Relaxed structures from a DFT study of an O vacancy holding one H in amorphous In-Ga oxide (In:Ga = 1:1)

They can include metastable forms and reference structures, such as a clean host or a free molecule. Learned potentials proposed many of the starting structures, and made any amorphous part.

A periodic cell (Ga36HIn36O107, charge +1), relaxed in r2SCAN:
180
Lattice="13.1439 0 0 0 13.1439 0 0 0 13.1439" pbc="T T T"
O 2.55 2.183 0.025
O 12.918 4.021 0.159
In 10.535 7.421 0.227
O 5.673 7.511 0.163
O 3.71 12.748 0.175
Ga 12.765 10.023 0.346
In 2.688 10.73 0.413
O 12.694 0.939 0.517
O 9.649 5.424 0.534
Ga 7.938 0.358 0.604
Ga 5.458 3.556 0.633
In 7.447 6.403 0.637
In 8.046 10.114 0.898
Ga 8.367 3.191 1.015
O 12.239 6.444 1.039
O 11.327 11.432 1.03
O 7.013 4.426 1.054
O 8.725 8.086 1.053
O 3.27 7.691 1.309
O 0.886 11.266 1.273
In 0.836 2.539 1.367
O 7.332 1.778 1.625
In 11.377 4.435 1.554
In 3.677 0.898 1.797
O 7.904 12.075 1.789
Ga 12.005 12.962 1.834
O 9.886 3.074 1.941
In 5.204 8.638 1.882
O 12.516 9.074 1.947
O 4.646 2.799 2.055
O 4.153 10.59 2.118
O 10.37 0.453 2.572
O 1.836 4.06 2.57
O 1.912 1.249 2.74
O 6.828 6.873 2.673
O 6.842 9.685 2.662
O 12.358 2.804 2.835
O 5.328 0.383 2.966
In 12.293 7.391 3.068
O 9.552 10.004 3.068
In 6.05 11.636 3.052
O 4.254 5.423 3.17
In 2.805 6.993 3.196
In 0.271 10.516 3.167
In 8.391 8.195 3.255
Ga 6.075 2.111 3.376
Ga 10.654 2.114 3.429
O 12.803 12.486 3.441
O 11.691 5.33 3.516
In 9.351 12.04 3.492
Ga 3.409 3.789 3.558
O 1.968 9.313 3.622
O 6.795 3.877 3.727
Ga 6.044 5.536 3.684
O 4.411 8.358 3.855
Ga 3.504 10.316 3.884
O 0.914 6.661 3.965
O 10.3 7.421 3.979
In 0.434 4.425 4.111
In 1.242 0.343 4.48
O 4.495 2.604 4.535
O 9.793 3.509 4.614
O 2.649 11.896 4.573
Ga 10.231 5.568 4.707
O 12.562 9.158 4.677
O 7.376 1.741 4.821
O 5.086 10.806 4.846
O 7.502 12.011 4.758
In 10.492 9.448 4.95
O 8.397 5.607 5.013
O 10.812 1.254 5.179
Ga 7.972 3.617 5.169
O 2.428 4.28 5.186
O 10.438 11.533 5.215
O 8.298 8.742 5.317
O 5.8 6.166 5.42
In 1.279 8.532 5.438
O 13.025 3.141 5.61
Ga 4.714 7.674 5.568
O 2.949 7.212 5.656
Ga 6.919 0.324 5.836
In 6.891 10.245 5.857
Ga 11.388 12.868 6.007
O 2.156 1.418 6.12
Ga 3.984 1.8 6.082
O 5.096 0.286 6.185
O 0.082 12.845 6.159
In 11.107 3.021 6.278
In 7.547 6.949 6.328
O 10.966 5.232 6.371
In 3.717 11.791 6.438
Ga 2.654 5.583 6.456
O 2.784 9.894 6.575
O 5.931 8.473 6.664
O 10.714 9.173 7.033
O 7.551 3.703 7.06
O 0.933 5.546 7.075
In 1.199 3.276 7.167
O 0.772 8.421 7.41
O 7.642 13.058 7.542
O 4.053 5.545 7.597
Ga 0.9 0.362 7.698
O 4.36 2.507 7.748
O 7.721 10.093 7.8
O 5.232 11.151 7.809
O 10.795 12.999 7.789
Ga 12.255 8.817 7.947
In 5.599 4.202 8.022
O 8.77 7.215 7.984
Ga 2.442 8.99 8.144
Ga 9.197 9.063 8.051
O 13.057 1.901 8.226
O 10.319 2.963 8.195
O 2.789 13.06 8.197
In 10.643 5.563 8.34
H 2.244 3.567 8.492
Ga 9.174 0.114 8.581
Ga 8.491 3.328 8.719
O 4.029 8.192 8.662
In 5.785 9.306 8.681
Ga 6.282 12.366 8.693
Ga 0.441 5.989 8.795
O 11.985 7.14 8.801
O 0.399 12.208 8.902
Ga 3.925 1.217 9.133
O 12.431 4.537 9.115
O 6.095 6.07 9.222
Ga 3.896 6.427 9.317
O 5.728 0.794 9.404
O 11.988 9.804 9.442
Ga 11.855 2.728 9.472
O 9.028 4.989 9.495
O 1.953 6.787 9.457
In 11.626 11.888 9.506
O 6.816 3.385 9.647
O 1.933 9.739 9.713
O 8.772 1.521 9.811
O 9.489 11.894 9.795
O 9.184 9.025 9.914
In 7.949 7.041 10.021
In 2.113 11.741 9.979
O 4.004 4.764 10.201
O 6.68 11.292 10.174
O 3.02 2.028 10.541
O 6.496 8.591 10.505
Ga 8.37 10.599 10.533
O 11.663 1.027 10.594
In 11.484 8.239 10.706
O 3.853 12.687 10.675
In 6.842 1.693 10.972
O 10.866 3.309 11.037
In 5.909 4.792 11.046
In 1.799 8.157 11.139
O 10.041 6.851 11.31
Ga 9.969 1.714 11.433
O 13.119 6.972 11.44
O 3.825 7.467 11.426
In 9.53 4.786 11.614
O 11.929 11.78 11.621
O 1.347 12.928 11.594
O 7.561 5.828 11.74
In 3.043 3.774 11.776
Ga 12.787 0.268 11.941
Ga 2.902 0.728 11.93
Ga 5.273 8.769 11.922
O 3.938 10.138 11.946
In 5.343 11.777 11.943
O 5.479 2.845 12.07
O 8.545 2.837 12.273
O 8.954 10.737 12.289
O 6.752 0.134 12.359
O 2.084 5.544 12.621
O 11.357 9.154 12.567
O 1.198 9.518 12.56
Ga 10.4 11.785 12.63
O 9.595 0.366 12.728
Ga 0.266 5.751 12.811
O 4.587 4.972 12.944
O 6.239 10.128 13.013
Ga 3.679 6.552 13.069

A periodic cell (Ga36HIn36O107, charge +1), relaxed in HSE06:
180
Lattice="13.1439 0 0 0 13.1439 0 0 0 13.1439" pbc="T T T"
O 2.541 2.188 0.023
O 12.911 4.02 0.186
In 10.529 7.419 0.224
O 5.706 7.561 0.181
O 3.699 12.762 0.172
Ga 12.786 9.994 0.362
In 2.7 10.737 0.417
O 12.712 0.922 0.522
O 9.642 5.429 0.528
Ga 7.93 0.361 0.594
Ga 5.477 3.575 0.638
In 7.446 6.417 0.629
In 8.014 10.117 0.851
Ga 8.378 3.198 1.009
O 12.225 6.444 1.039
O 8.727 8.101 1.042
O 11.363 11.431 1.006
O 7.031 4.441 1.057
O 3.293 7.654 1.349
O 0.909 11.228 1.289
In 0.833 2.528 1.376
O 7.349 1.785 1.616
In 11.371 4.439 1.56
In 3.682 0.913 1.785
O 7.916 12.068 1.772
Ga 12.032 12.944 1.84
O 9.895 3.073 1.939
In 5.203 8.606 1.921
O 4.661 2.797 2.044
O 12.518 9.058 1.964
O 4.165 10.568 2.119
O 10.402 0.433 2.591
O 1.835 4.021 2.59
O 6.845 9.693 2.622
O 1.911 1.208 2.722
O 6.842 6.879 2.678
O 12.36 2.808 2.838
O 5.336 0.377 2.932
In 6.057 11.636 3.041
In 12.294 7.38 3.078
O 9.572 10.005 3.096
O 4.252 5.419 3.195
In 2.806 6.981 3.225
In 8.411 8.214 3.227
In 0.274 10.491 3.169
Ga 6.066 2.109 3.375
Ga 10.664 2.11 3.425
O 12.837 12.458 3.438
O 11.685 5.328 3.52
In 9.359 12.03 3.486
Ga 3.406 3.789 3.577
O 6.776 3.878 3.744
Ga 6.049 5.543 3.687
O 1.97 9.322 3.651
O 0.915 6.649 3.949
O 4.399 8.354 3.873
Ga 3.514 10.318 3.882
O 10.302 7.422 3.979
In 0.43 4.418 4.103
In 1.269 0.314 4.475
O 4.479 2.579 4.523
O 9.784 3.503 4.614
O 2.674 11.886 4.599
Ga 10.227 5.573 4.714
O 12.567 9.145 4.686
O 7.508 12.012 4.744
O 7.353 1.741 4.824
O 5.105 10.8 4.835
O 8.396 5.598 5.017
In 10.504 9.45 4.956
O 10.822 1.265 5.184
Ga 7.967 3.615 5.169
O 2.418 4.287 5.183
O 10.45 11.537 5.208
O 8.285 8.737 5.281
O 5.804 6.187 5.415
In 1.289 8.554 5.457
O 13.005 3.185 5.625
Ga 4.701 7.675 5.583
O 2.939 7.207 5.67
Ga 6.914 0.315 5.831
In 6.904 10.234 5.818
Ga 11.388 12.874 6.006
O 2.158 1.417 6.092
Ga 3.983 1.78 6.08
O 5.091 0.264 6.176
O 0.08 12.86 6.153
In 11.092 3.032 6.266
In 7.547 6.966 6.29
O 10.939 5.237 6.385
Ga 2.65 5.571 6.463
In 3.721 11.77 6.451
O 5.923 8.493 6.649
O 2.778 9.884 6.599
O 10.674 9.146 7.037
O 7.549 3.686 7.065
O 0.945 5.537 7.101
In 1.195 3.258 7.154
O 0.745 8.444 7.41
O 7.634 13.073 7.544
O 4.06 5.506 7.587
Ga 0.88 0.353 7.705
O 4.386 2.481 7.741
O 7.694 10.128 7.759
O 10.792 12.993 7.789
Ga 12.215 8.777 7.942
O 5.182 11.171 7.864
In 5.609 4.174 8.02
O 8.669 7.253 7.98
Ga 9.147 9.074 8.053
O 13.075 1.9 8.24
O 10.342 3.005 8.196
Ga 2.426 8.965 8.162
O 2.763 13.074 8.199
H 2.298 3.543 8.425
In 10.693 5.497 8.369
Ga 9.171 0.114 8.578
O 4.028 8.177 8.644
Ga 8.499 3.343 8.723
In 5.764 9.319 8.652
Ga 6.283 12.372 8.695
Ga 0.468 5.986 8.813
O 11.989 7.107 8.809
O 0.377 12.19 8.898
Ga 3.916 1.214 9.14
O 12.476 4.526 9.153
O 6.057 6.038 9.229
Ga 3.916 6.41 9.285
O 5.718 0.788 9.427
O 1.969 6.82 9.444
O 11.948 9.763 9.438
Ga 11.873 2.728 9.489
O 9.03 5.018 9.478
In 11.613 11.844 9.489
O 6.824 3.393 9.651
O 1.951 9.75 9.722
O 8.777 1.534 9.796
O 9.491 11.888 9.775
O 9.111 9.026 9.908
In 7.894 7.053 9.992
In 2.098 11.751 9.967
O 3.979 4.787 10.238
O 6.695 11.314 10.174
O 6.425 8.575 10.465
Ga 8.371 10.616 10.544
O 11.67 1.086 10.618
O 3.038 2.038 10.554
In 11.536 8.2 10.725
O 3.829 12.688 10.67
In 6.839 1.706 10.967
O 10.836 3.347 11.02
In 5.898 4.796 11.046
In 1.821 8.174 11.143
O 10.075 6.855 11.325
Ga 9.965 1.744 11.431
O 0.023 6.958 11.443
O 3.807 7.492 11.484
In 9.512 4.815 11.608
O 11.905 11.817 11.586
O 1.335 12.948 11.567
O 7.551 5.854 11.723
In 3.052 3.773 11.796
Ga 12.781 0.283 11.932
Ga 2.887 0.731 11.928
Ga 5.264 8.788 11.926
In 5.334 11.8 11.912
O 3.939 10.162 11.967
O 5.503 2.875 12.072
O 8.547 2.853 12.271
O 8.986 10.74 12.288
O 6.74 0.155 12.351
O 11.395 9.126 12.568
O 1.213 9.509 12.572
Ga 10.41 11.809 12.634
O 9.589 0.38 12.719
O 2.085 5.512 12.664
Ga 0.27 5.742 12.828
O 6.267 10.169 12.925
O 4.606 4.99 12.954
Ga 3.657 6.542 13.087
